Relaxed structures from a DFT study of interstitial C in a stack of amorphous SiO2 between Mo(110) electrodes with 1.8 more O per nm²

They can include metastable forms and reference structures, such as a clean host or a free molecule. Learned potentials proposed many of the starting structures, and made any amorphous part.

A periodic cell (CMo80O88Si42), relaxed in r2SCAN:
211
Lattice="10.3305 0 0 -0.961 10.8722 0 0.6395 -0.0669 28.3016" pbc="T T T"
Mo 8.167 0.378 0.029
Mo 0.218 2.459 0.015
Mo 7.978 3.054 0.026
Mo 5.269 3.75 0.02
Mo 2.755 4.247 0.001
Mo 5.054 6.381 0.003
Mo 2.381 7.162 0.04
Mo -0.324 7.712 0
Mo 2.944 1.677 0.074
Mo 7.66 5.759 0.147
Mo 7.299 8.481 0.1
Mo 2.056 9.791 0.054
Mo -0.469 10.711 0.057
Mo 3.397 10.825 2.142
Mo 1.662 0.697 2.249
Mo 9.338 1.348 2.196
Mo 6.711 2.036 2.18
Mo 4.117 2.689 2.212
Mo 1.426 3.401 2.194
Mo 9.119 4.063 2.219
Mo 6.481 4.749 2.196
Mo 3.835 5.434 2.161
Mo 1.172 6.115 2.209
Mo 8.878 6.784 2.198
Mo 6.182 7.483 2.172
Mo 3.594 8.132 2.192
Mo 0.942 8.853 2.167
Mo 8.637 9.499 2.17
Mo 5.981 10.219 2.181
Mo 8.149 0.34 4.414
Mo 5.522 0.989 4.426
Mo 2.869 1.663 4.427
Mo 0.217 2.396 4.439
Mo 7.916 3.034 4.421
Mo 5.271 3.706 4.434
Mo 2.626 4.4 4.407
Mo -0.026 5.095 4.443
Mo 7.657 5.769 4.427
Mo 5.015 6.439 4.415
Mo 2.375 7.12 4.399
Mo -0.266 7.812 4.42
Mo 7.423 8.498 4.424
Mo 4.781 9.15 4.409
Mo 2.138 9.833 4.421
Mo -0.513 10.534 4.423
Mo 6.463 4.691 6.618
Mo 3.794 5.415 6.622
Mo 6.224 7.482 6.619
Mo 0.936 8.827 6.605
Mo 3.374 10.85 6.6
Mo 1.644 0.702 6.666
Mo 9.36 1.374 6.683
Mo 6.711 2.041 6.687
Mo 4.05 2.694 6.66
Mo 1.418 3.387 6.653
Mo 9.103 4.094 6.685
Mo 1.17 6.1 6.674
Mo 8.839 6.816 6.671
Mo 3.581 8.12 6.681
Mo 8.623 9.545 6.686
Mo 5.976 10.159 6.707
Mo 5.139 6.343 8.646
Mo 5.484 0.929 8.697
Mo 2.109 9.852 8.727
Mo 2.912 1.598 8.769
Mo -0.071 5.069 8.793
Mo 7.671 5.864 8.81
Mo 2.273 7.06 8.844
Mo -0.317 7.843 8.817
Mo 8.408 0.58 8.913
Mo 7.79 3.095 8.893
Mo 5.193 3.802 8.929
Mo 2.597 4.309 8.914
Mo 7.283 8.558 8.886
Mo -0.42 10.363 8.927
Mo 0.185 2.55 8.954
C 5.878 10.206 8.994
Mo 4.451 8.842 9.114
O 1.864 2.74 10.055
O 9.312 6.26 10.306
O 9.934 0.819 10.402
O 4.124 7.081 10.375
O 6.505 3.339 10.602
Si 1.17 9.007 10.809
Si 4.29 5.437 10.858
O 7.116 8.276 10.861
O 2.756 5.135 11.395
O 0.784 7.61 11.614
Si 9.86 6.589 11.837
Si 9.781 0.703 12.045
Si 6.574 4.097 12.04
O 5.355 5.175 12.111
O 1.602 9.924 12.08
O 8.163 4.562 12.296
Si 7.644 8.608 12.327
O 0.297 5.262 12.431
O 8.32 10.094 12.402
O 8.85 1.913 12.568
O 0.857 0.935 12.744
Si 1.837 4.798 12.685
O 8.738 7.417 12.695
O 2.004 3.239 13.074
O 4.01 9.93 13.053
Si 8.367 3.256 13.334
O 6.712 3.095 13.353
O 6.423 8.707 13.411
Si 2.438 10.179 13.409
Si 1.783 1.776 13.738
O 3.104 0.846 13.911
O 2.412 5.657 13.91
Si 5.155 9.425 14.1
O 2.027 9.126 14.591
O 9.255 3.543 14.658
O 5.527 10.781 14.915
O 4.455 8.358 15.104
O 1.043 2.027 15.168
O 5.414 2.392 15.497
Si 2.42 5.378 15.498
Si 2.947 8.363 15.703
Si 0.117 3.231 15.763
O 3.777 4.549 15.818
O 1.081 4.542 15.947
Si 6.303 1.105 15.96
O 2.436 6.877 16.11
O 7.802 1.563 16.337
Si 4.958 3.642 16.427
O 6.311 4.488 16.819
O 2.902 9.243 17.055
O 9.816 2.768 17.204
O 5.609 0.638 17.35
O 5.247 6.813 17.395
Si 8.748 1.593 17.641
O 0.427 9.767 17.748
O 9.478 0.171 17.836
O 4.37 3.003 17.796
Si 6.418 5.722 17.863
O 7.965 6.192 18.082
Si 1.971 10.007 18.112
O 3.185 0.729 18.218
Si 4.595 1.493 18.301
Si 9.452 10.033 18.659
O 8.739 8.593 18.85
O 2.914 6.178 18.927
Si 4.479 6.628 18.851
O 7.866 1.772 19.015
O 0.204 6.621 19.09
Si 8.939 7.011 19.129
O 5.601 5.482 19.297
O 4.701 8.003 19.626
O 2.303 9.436 19.563
O 5.292 1.537 19.757
Si 1.594 6.282 19.906
Si 6.819 1.096 20.084
O 5.869 10.34 20.12
O -0.45 10.7 20.084
O 8.386 6.709 20.613
O 1.371 4.891 20.701
Si 5.215 9.006 20.766
O 1.97 7.377 21.042
Si 2.35 8.952 21.085
O 7.169 1.615 21.564
O 6.389 8.28 21.599
O 3.854 9.268 21.646
Si -0.176 10.516 21.678
Si 7.425 7.052 21.849
O 1.193 9.689 21.927
Si 1.251 4.347 22.214
O 8.81 9.782 22.221
O 6.59 5.749 22.254
O 10.261 3.402 22.356
O 1.003 1.018 22.497
O 2.511 3.367 22.601
Si 7.432 1.526 23.137
O 8.314 7.449 23.145
O 4.884 4.183 23.22
Si 10.366 2.054 23.274
O 1.232 5.574 23.279
O 8.986 1.23 23.437
Si 5.779 5.459 23.604
Si 8.456 8.992 23.59
O 7.209 2.979 23.771
Si 3.557 3.518 23.822
O 6.498 0.448 23.901
O 4.845 6.683 24.054
O 7.122 9.372 24.437
O 9.784 9.214 24.499
O 3.974 2.224 24.707
O 4.4 9.086 24.746
O 0.507 2.545 24.751
Si 1.758 5.636 24.835
O 2.946 4.541 24.913
O 6.777 5.195 24.878
Si 5.708 10.053 24.903
O 2.454 7.121 25.056
Si 4.046 7.551 25.149
Si 7.216 3.68 25.207
O 0.445 5.068 25.687
O 8.641 3.508 25.967
O 6.061 2.987 26.139
Si 10.36 3.446 26.058
Si 9.847 9.282 26.089
Si 4.468 2.324 26.286
O 5.758 10.453 26.483
O 4.597 7.367 26.702
O 9.202 7.923 26.733
O 9.1 10.595 26.698
O 0.996 9.35 26.821
O 2.418 5.529 27.205
Mo 5.435 9.046 28.143
Mo 6.14 0.817 28.229
Mo 0.698 5.105 28.255

A periodic cell (CMo80O88Si42), relaxed in r2SCAN:
211
Lattice="10.3305 0 0 -0.961 10.8722 0 0.6395 -0.0669 28.3016" pbc="T T T"
Mo 8.216 0.381 0.04
Mo 0.265 2.458 0.011
Mo 8.032 3.045 0.031
Mo 5.318 3.741 0.034
Mo 2.803 4.239 0.012
Mo 5.1 6.383 0.006
Mo 2.431 7.152 0.044
Mo 2.99 1.673 0.077
Mo 7.348 8.481 0.102
Mo 2.102 9.789 0.07
Mo -0.416 10.694 0.056
Mo 7.716 5.757 0.15
Mo 3.45 10.822 2.14
Mo 9.395 1.345 2.2
Mo 6.763 2.032 2.193
Mo 4.168 2.683 2.221
Mo 1.48 3.393 2.201
Mo 9.17 4.056 2.224
Mo 6.532 4.743 2.199
Mo 3.887 5.436 2.175
Mo 1.224 6.107 2.212
Mo 8.931 6.776 2.202
Mo 6.237 7.478 2.173
Mo 3.648 8.128 2.19
Mo 0.998 8.843 2.18
Mo 8.694 9.497 2.175
Mo 6.036 10.216 2.185
Mo 1.713 0.692 2.256
Mo 8.202 0.334 4.42
Mo 5.582 0.991 4.428
Mo 2.93 1.657 4.434
Mo 7.976 3.035 4.429
Mo 5.33 3.703 4.445
Mo 2.683 4.394 4.42
Mo 0.04 5.094 4.45
Mo 7.716 5.766 4.434
Mo 5.071 6.427 4.411
Mo 2.438 7.122 4.418
Mo -0.205 7.807 4.424
Mo 7.48 8.492 4.424
Mo 4.838 9.142 4.405
Mo 2.199 9.825 4.42
Mo -0.454 10.529 4.429
Mo 0.27 2.388 4.45
Mo 6.513 4.708 6.64
Mo 3.86 5.412 6.638
Mo 6.274 7.473 6.614
Mo 1.009 8.824 6.62
Mo 3.438 10.829 6.593
Mo 1.713 0.687 6.675
Mo 9.422 1.371 6.704
Mo 6.767 2.032 6.697
Mo 4.115 2.697 6.673
Mo 1.479 3.383 6.655
Mo 9.161 4.086 6.692
Mo 1.231 6.093 6.682
Mo 8.912 6.808 6.661
Mo 3.651 8.107 6.681
Mo 8.696 9.543 6.681
Mo 6.042 10.147 6.725
Mo 5.538 0.876 8.691
Mo 5.177 6.373 8.691
Mo 2.252 9.826 8.747
Mo 2.978 1.565 8.765
Mo -0.009 5.055 8.796
Mo 7.716 5.856 8.797
Mo -0.233 7.83 8.813
Mo 7.327 8.523 8.784
Mo 8.477 0.58 8.935
Mo 7.831 3.08 8.911
Mo 5.231 3.767 8.934
Mo 2.627 4.314 8.911
Mo 2.453 7.158 8.854
C 5.958 10.207 8.942
Mo -0.362 10.337 8.915
Mo 0.251 2.554 8.957
Mo 4.667 8.809 9.495
O 1.938 2.697 10.039
O 9.343 6.242 10.274
O 10.04 0.82 10.395
O 4.125 6.964 10.492
O 6.525 3.291 10.606
O 6.627 8.405 10.827
Si 1.112 8.962 10.789
Si 4.227 5.314 10.885
O 2.664 5.045 11.39
Si 9.756 6.633 11.828
O 0.644 7.707 11.759
O 1.634 9.996 11.941
Si 9.743 0.68 12.019
Si 6.53 4.01 12.065
O 5.256 5.014 12.157
Si 7.399 8.647 12.215
O 8.097 10.125 12.238
O 8.077 4.578 12.351
O 8.925 1.998 12.46
O 0.196 5.321 12.459
O 8.499 7.443 12.493
Si 1.707 4.745 12.665
O 0.72 0.72 12.931
O 1.722 3.157 12.986
O 3.969 9.97 13.021
O 6.725 2.972 13.345
Si 8.366 3.244 13.328
Si 2.388 10.22 13.33
O 6.336 8.727 13.448
O 3.057 0.883 13.846
Si 1.669 1.725 13.751
O 2.369 5.519 13.901
Si 5.07 9.458 14.11
O 1.938 9.153 14.489
O 9.236 3.506 14.664
O 5.434 10.807 14.934
O 4.347 8.382 15.081
O 1.041 2.027 15.224
O 5.331 2.425 15.518
Si 2.352 5.373 15.503
Si 2.824 8.396 15.634
Si 0.083 3.22 15.792
O 3.721 4.599 15.895
Si 6.226 1.137 15.974
O 1.02 4.545 15.986
O 2.317 6.906 16.028
O 7.726 1.592 16.346
Si 4.899 3.667 16.471
O 6.272 4.489 16.842
O 2.778 9.291 16.974
O 9.763 2.761 17.223
O 5.544 0.659 17.367
O 5.24 6.833 17.37
Si 8.671 1.608 17.652
O 0.343 9.826 17.723
O 4.324 3.021 17.842
O 9.368 0.17 17.856
Si 6.4 5.742 17.861
O 7.951 6.197 18.075
Si 1.891 10.031 18.084
O 3.126 0.745 18.248
Si 4.538 1.505 18.333
Si 9.381 10.055 18.659
Si 4.461 6.668 18.822
O 2.896 6.215 18.893
O 8.709 8.597 18.856
O 7.799 1.818 19.025
O 0.189 6.628 19.087
Si 8.922 7.016 19.126
O 5.578 5.53 19.296
O 2.239 9.392 19.505
O 4.684 8.055 19.576
O 5.237 1.529 19.789
Si 1.587 6.293 19.891
Si 6.776 1.122 20.103
O 5.87 10.367 20.129
O 9.829 10.727 20.075
O 8.372 6.71 20.609
O 1.39 4.895 20.685
Si 5.199 9.027 20.743
O 1.966 7.378 21.036
Si 2.324 8.958 21.043
O 7.126 1.645 21.58
O 6.357 8.275 21.577
O 3.825 9.297 21.599
Si -0.197 10.532 21.662
Si 7.406 7.059 21.839
O 1.173 9.701 21.884
Si 1.273 4.353 22.2
O 8.802 9.791 22.221
O 10.278 3.414 22.343
O 6.59 5.748 22.252
O 1.005 1.027 22.487
O 2.53 3.371 22.594
Si 7.431 1.545 23.145
O 8.294 7.46 23.135
O 4.906 4.175 23.228
Si 10.369 2.067 23.261
O 1.254 5.582 23.265
O 8.989 1.241 23.408
Si 5.791 5.459 23.608
Si 8.456 8.997 23.589
O 7.241 2.999 23.786
Si 3.573 3.516 23.821
O 6.504 0.468 23.919
O 4.853 6.683 24.05
O 7.127 9.385 24.437
O 9.788 9.204 24.494
O 3.99 2.225 24.711
O 0.507 2.552 24.741
O 4.41 9.089 24.74
Si 1.777 5.64 24.82
O 2.962 4.543 24.906
O 6.789 5.21 24.886
Si 5.713 10.061 24.906
O 2.471 7.121 25.061
Si 7.24 3.699 25.221
Si 4.063 7.554 25.15
O 0.475 5.074 25.683
O 8.666 3.536 25.984
O 6.086 2.993 26.143
Si 10.387 3.454 26.058
Si 9.877 9.267 26.084
Si 4.496 2.325 26.287
O 5.764 10.447 26.487
O 4.628 7.37 26.698
O 9.244 7.905 26.735
O 9.138 10.578 26.708
O 1.03 9.332 26.807
O 2.464 5.518 27.216
Mo 5.497 9.038 28.143
Mo 6.188 0.817 28.231
Mo 0.751 5.098 28.27
Mo 0.371 7.653 28.295

A periodic cell (CMo80O88Si42), relaxed in r2SCAN:
211
Lattice="10.3305 0 0 -0.961 10.8722 0 0.6395 -0.0669 28.3016" pbc="T T T"
Mo 0.263 2.5 0.022
Mo 5.304 3.797 0.032
Mo 2.784 4.303 0.02
Mo 5.09 6.426 0.011
Mo 2.441 7.197 0.048
Mo -0.242 7.774 0.007
Mo -0.427 10.753 0.047
Mo 8.201 0.443 0.062
Mo 2.973 1.72 0.106
Mo 8.01 3.099 0.051
Mo 7.717 5.819 0.143
Mo 7.339 8.533 0.108
Mo 2.095 9.833 0.078
Mo 4.4 0.004 2.163
Mo 9.383 1.388 2.208
Mo 6.745 2.098 2.202
Mo 4.157 2.741 2.231
Mo 1.468 3.44 2.218
Mo 9.162 4.106 2.235
Mo 6.519 4.803 2.206
Mo 3.878 5.476 2.175
Mo 1.216 6.15 2.221
Mo 8.928 6.822 2.203
Mo 6.227 7.536 2.173
Mo 3.634 8.184 2.215
Mo 0.987 8.893 2.182
Mo 8.686 9.542 2.166
Mo 6.02 10.272 2.19
Mo 1.706 0.74 2.267
Mo 8.199 0.393 4.417
Mo 5.567 1.056 4.445
Mo 7.973 3.099 4.422
Mo 2.68 4.443 4.444
Mo 7.703 5.816 4.422
Mo 5.059 6.492 4.428
Mo 2.44 7.173 4.423
Mo -0.218 7.848 4.41
Mo 7.462 8.543 4.412
Mo 4.839 9.214 4.425
Mo 2.2 9.897 4.447
Mo -0.459 10.587 4.429
Mo 2.919 1.72 4.462
Mo 0.268 2.429 4.472
Mo 5.316 3.769 4.46
Mo 0.039 5.142 4.466
Mo 4.399 0.033 6.648
Mo 6.514 4.8 6.635
Mo 6.276 7.537 6.621
Mo 0.971 8.852 6.586
Mo 1.706 0.722 6.715
Mo 9.404 1.411 6.699
Mo 6.779 2.099 6.706
Mo 4.132 2.745 6.727
Mo 1.486 3.421 6.687
Mo 9.154 4.147 6.686
Mo 3.854 5.496 6.668
Mo 1.22 6.131 6.704
Mo 8.888 6.866 6.652
Mo 3.614 8.165 6.681
Mo 8.675 9.566 6.659
Mo 6.035 10.229 6.654
Mo 4.843 9.347 8.726
Mo 8.308 0.384 8.849
Mo 3.024 1.584 8.824
Mo -0.004 5.119 8.791
Mo 7.687 5.915 8.807
Mo 5.148 6.508 8.767
Mo -0.32 7.847 8.821
Mo 1.996 9.666 8.755
Mo 0.192 2.485 8.914
Mo 7.96 3.253 8.888
Mo 5.248 3.966 8.899
Mo 2.595 4.329 8.937
Mo 2.506 7.19 8.949
Mo -0.445 10.403 8.877
Mo 5.929 1.371 9.047
Mo 7.343 8.608 8.996
C 4.448 0.087 9.145
O 1.888 2.696 10.005
O 9.331 6.27 10.309
O 9.848 0.719 10.394
O 6.332 2.97 10.532
O 4.082 6.903 10.56
Si 4.246 5.291 10.898
O 7.07 8.349 10.903
Si 1.174 8.774 10.88
O 2.68 4.94 11.353
Si 9.793 6.489 11.884
O 0.67 7.571 11.877
Si 9.798 0.54 12.029
Si 6.472 3.76 11.985
O 1.667 9.857 11.992
O 8.07 4.23 12.145
O 5.274 4.843 12.13
O 0.213 5.127 12.417
Si 7.627 8.52 12.395
O 8.48 9.905 12.461
O 0.892 0.875 12.644
O 8.8 1.641 12.645
Si 1.768 4.693 12.666
O 8.571 7.2 12.71
O 1.97 3.159 13.116
O 4.016 9.886 13.057
O 6.652 2.817 13.328
Si 8.304 3.025 13.299
Si 2.434 10.109 13.369
O 6.425 8.69 13.476
Si 1.751 1.679 13.722
O 3.079 0.761 13.899
O 2.362 5.596 13.854
Si 5.123 9.378 14.133
O 1.988 9.045 14.527
O 9.189 3.427 14.596
O 5.463 10.726 14.968
O 0.963 1.903 15.133
O 4.405 8.292 15.101
Si 2.361 5.319 15.446
O 5.345 2.356 15.517
Si 10.389 3.139 15.706
Si 2.884 8.302 15.669
O 3.721 4.512 15.806
O 1.026 4.453 15.86
Si 6.24 1.073 15.983
O 2.36 6.816 16.068
O 7.739 1.542 16.337
Si 4.896 3.613 16.441
O 6.253 4.454 16.831
O 2.822 9.208 17.006
O 9.773 2.722 17.167
O 5.563 0.617 17.384
O 5.218 6.79 17.389
Si 8.694 1.569 17.634
O 0.372 9.761 17.734
O 9.41 0.141 17.838
O 4.305 2.981 17.812
Si 6.38 5.694 17.867
O 7.929 6.16 18.088
Si 1.922 9.974 18.09
O 3.143 0.693 18.233
Si 4.544 1.474 18.327
Si 9.402 10.016 18.655
Si 4.451 6.626 18.849
O 8.704 8.568 18.845
O 2.885 6.188 18.924
O 7.823 1.776 19.01
O 0.172 6.597 19.092
Si 8.906 6.987 19.13
O 5.562 5.473 19.303
O 2.262 9.372 19.527
O 4.695 8.007 19.607
O 5.251 1.533 19.778
Si 1.567 6.272 19.907
Si 6.786 1.104 20.093
O 5.846 10.348 20.133
O -0.494 10.691 20.074
O 8.361 6.701 20.619
O 1.368 4.876 20.701
Si 5.192 9.005 20.759
O 1.933 7.363 21.051
Si 2.317 8.937 21.066
O 7.155 1.636 21.564
O 6.362 8.278 21.598
O 3.82 9.262 21.622
Si -0.203 10.52 21.667
Si 7.403 7.055 21.854
O 1.17 9.696 21.899
Si 1.252 4.346 22.22
O 8.791 9.788 22.227
O 6.577 5.749 22.262
O 10.257 3.408 22.365
O 0.987 1.022 22.485
O 2.509 3.365 22.617
Si 7.425 1.542 23.137
O 8.291 7.458 23.148
O 4.884 4.185 23.235
Si 10.36 2.058 23.278
O 1.235 5.581 23.275
O 8.978 1.237 23.437
Si 5.777 5.461 23.619
Si 8.435 8.999 23.597
O 7.217 2.992 23.784
Si 3.555 3.525 23.839
O 6.484 0.463 23.891
O 4.845 6.688 24.065
O 7.103 9.385 24.44
O 9.761 9.218 24.511
O 3.978 2.242 24.737
O 4.383 9.099 24.723
O 0.507 2.547 24.755
Si 1.76 5.652 24.83
O 2.946 4.557 24.921
O 6.78 5.205 24.888
Si 5.686 10.069 24.894
O 2.451 7.138 25.049
Si 4.042 7.569 25.148
Si 7.233 3.694 25.22
O 0.456 5.084 25.688
O 8.66 3.531 25.976
Si 10.378 3.461 26.063
Si 9.852 9.27 26.1
O 6.085 2.996 26.158
Si 4.48 2.364 26.313
O 5.719 10.468 26.472
O 4.605 7.406 26.7
O 9.087 10.558 26.741
O 9.245 7.897 26.755
O 1.009 9.372 26.809
O 2.437 5.579 27.213
Mo 5.466 9.1 28.141
Mo 6.18 0.86 28.231
Mo 0.741 5.129 28.274

A periodic cell (CMo80O88Si42), relaxed in r2SCAN:
211
Lattice="10.3305 0 0 -0.961 10.8722 0 0.6395 -0.0669 28.3016" pbc="T T T"
Mo 8.191 0.427 0.031
Mo 0.248 2.501 0.001
Mo 7.997 3.102 0.029
Mo 5.292 3.794 0.012
Mo 2.773 4.305 0
Mo 2.423 7.204 0.03
Mo 2.079 9.834 0.048
Mo -0.445 10.743 0.043
Mo 2.958 1.723 0.079
Mo 7.702 5.81 0.122
Mo 7.328 8.533 0.09
Mo 4.387 0.004 2.131
Mo 1.688 0.743 2.24
Mo 9.371 1.389 2.185
Mo 6.735 2.092 2.174
Mo 4.14 2.747 2.21
Mo 1.45 3.448 2.182
Mo 9.146 4.107 2.209
Mo 6.506 4.802 2.182
Mo 3.86 5.481 2.151
Mo 1.202 6.16 2.204
Mo 8.915 6.822 2.182
Mo 6.217 7.528 2.152
Mo 3.626 8.185 2.181
Mo 0.979 8.896 2.159
Mo 8.68 9.538 2.151
Mo 6.01 10.271 2.161
Mo 8.187 0.387 4.392
Mo 5.546 1.055 4.409
Mo 2.891 1.737 4.405
Mo 0.244 2.437 4.435
Mo 7.941 3.086 4.397
Mo 5.295 3.774 4.423
Mo 2.649 4.461 4.419
Mo 0.021 5.141 4.424
Mo 7.696 5.808 4.405
Mo 5.047 6.485 4.409
Mo 2.421 7.194 4.393
Mo -0.217 7.846 4.417
Mo 7.465 8.538 4.389
Mo 4.825 9.209 4.377
Mo 2.178 9.9 4.41
Mo -0.464 10.581 4.409
Mo 4.366 0.053 6.574
Mo 6.715 2.073 6.645
Mo 1.435 3.451 6.645
Mo 6.482 4.753 6.638
Mo 3.845 5.506 6.629
Mo 8.888 6.844 6.624
Mo 6.275 7.528 6.564
Mo 1.01 8.891 6.603
Mo 8.673 9.559 6.648
Mo 6.051 10.217 6.629
Mo 1.671 0.733 6.678
Mo 9.371 1.408 6.663
Mo 4.049 2.776 6.664
Mo 9.103 4.106 6.668
Mo 1.236 6.151 6.725
Mo 3.628 8.197 6.661
Mo 5.499 1.032 8.696
Mo 5.155 6.451 8.73
Mo -0.169 7.861 8.696
Mo 4.88 9.313 8.695
Mo 8.222 0.522 8.833
Mo 2.957 1.686 8.766
Mo 7.614 5.99 8.767
Mo 2.137 9.938 8.794
Mo -0.389 10.497 8.845
Mo 0.191 2.474 8.915
Mo 7.79 2.942 8.919
Mo 5.208 3.908 8.938
Mo 2.536 4.461 8.9
Mo 10.006 4.919 8.885
C 1.241 6.192 8.887
Mo 7.445 8.527 8.882
Mo 2.743 7.438 9.191
O 1.861 2.815 9.994
O 9.771 0.661 10.387
O 8.843 5.745 10.452
O 6.58 3.385 10.585
O 4.237 6.983 10.601
O 7.141 8.642 10.809
Si 1.185 8.949 10.822
Si 4.303 5.342 10.942
O 0.024 7.745 11.025
O 2.739 5.062 11.415
Si 9.52 6.497 11.733
Si 9.768 0.633 12.033
Si 6.572 3.987 12.1
O 5.315 5.002 12.218
O 1.362 9.48 12.348
O 0.286 5.464 12.379
Si 7.563 8.668 12.356
O 0.924 0.911 12.529
O 8.106 4.506 12.525
O 8.924 1.872 12.622
O 8.353 10.072 12.606
Si 1.755 4.829 12.674
O 8.471 7.328 12.675
O 1.826 3.259 13.075
O 3.849 9.837 13.079
O 6.687 2.854 13.305
Si 8.324 3.13 13.43
O 6.284 8.711 13.353
Si 2.299 10.072 13.508
Si 1.707 1.744 13.65
O 3.018 0.793 13.838
O 2.35 5.638 13.923
Si 5.037 9.394 14.098
O 9.18 3.464 14.757
O 1.978 9.175 14.833
O 5.437 10.763 14.872
O 0.946 1.91 15.085
O 4.408 8.326 15.148
O 5.439 2.383 15.506
Si 2.396 5.317 15.502
Si 0.1 3.127 15.776
O 3.776 4.514 15.788
Si 2.934 8.306 15.826
O 1.091 4.421 15.947
Si 6.29 1.064 15.951
O 2.407 6.802 16.148
O 7.811 1.443 16.333
Si 4.953 3.624 16.428
O 6.295 4.479 16.829
O 9.83 2.659 17.227
O 2.947 9.084 17.242
O 5.588 0.601 17.335
O 5.238 6.807 17.419
Si 8.747 1.494 17.647
O 4.353 2.979 17.787
O 0.46 9.646 17.846
O 9.506 0.09 17.857
Si 6.401 5.706 17.879
O 3.159 0.699 18.128
O 7.948 6.166 18.1
Si 1.995 9.966 18.189
Si 4.568 1.462 18.274
Si 9.467 9.97 18.712
O 2.903 6.148 18.925
Si 4.463 6.61 18.87
O 8.721 8.55 18.915
O 7.844 1.684 19.005
O 0.19 6.571 19.062
Si 8.93 6.963 19.15
O 5.584 5.461 19.311
O 5.257 1.496 19.735
O 4.661 7.973 19.67
O 2.366 9.605 19.696
Si 1.578 6.264 19.888
Si 6.78 1.059 20.088
O -0.431 10.666 20.12
O 5.82 10.308 20.18
O 8.41 6.64 20.642
O 1.369 4.883 20.702
Si 5.195 8.958 20.817
O 1.921 7.398 20.989
Si 2.347 8.952 21.153
O 7.13 1.635 21.548
O 6.407 8.236 21.596
O 3.857 9.176 21.744
Si -0.176 10.495 21.718
Si 7.442 7.014 21.865
O 1.179 9.654 22.013
Si 1.245 4.343 22.213
O 8.79 9.776 22.231
O 6.605 5.717 22.273
O 10.255 3.398 22.35
O 1 1.008 22.519
O 2.501 3.359 22.604
Si 7.416 1.539 23.119
O 4.87 4.187 23.217
O 8.318 7.435 23.163
Si 10.356 2.054 23.273
O 1.23 5.577 23.269
O 8.97 1.238 23.413
Si 5.771 5.453 23.613
Si 8.437 8.983 23.597
O 7.202 2.987 23.769
Si 3.546 3.519 23.823
O 6.486 0.453 23.875
O 4.847 6.693 24.044
O 7.1 9.367 24.434
O 9.767 9.223 24.498
O 3.974 2.231 24.709
O 0.493 2.553 24.748
O 4.382 9.1 24.729
Si 1.757 5.648 24.825
O 2.938 4.546 24.911
O 6.752 5.19 24.898
Si 5.689 10.066 24.885
O 2.452 7.134 25.033
Si 4.043 7.565 25.134
Si 7.216 3.679 25.209
O 0.447 5.088 25.681
O 8.646 3.528 25.96
O 6.075 2.966 26.145
Si 10.361 3.465 26.052
Si 9.854 9.293 26.084
Si 4.464 2.345 26.288
O 5.73 10.48 26.459
O 4.602 7.394 26.686
O 9.232 7.924 26.734
O 9.1 10.597 26.703
O 1.01 9.379 26.797
O 2.432 5.579 27.191
Mo 5.464 9.099 28.126
Mo 6.167 0.865 28.206
Mo 0.728 5.134 28.246
Mo 5.725 6.358 28.284
Mo 0.372 7.703 28.287
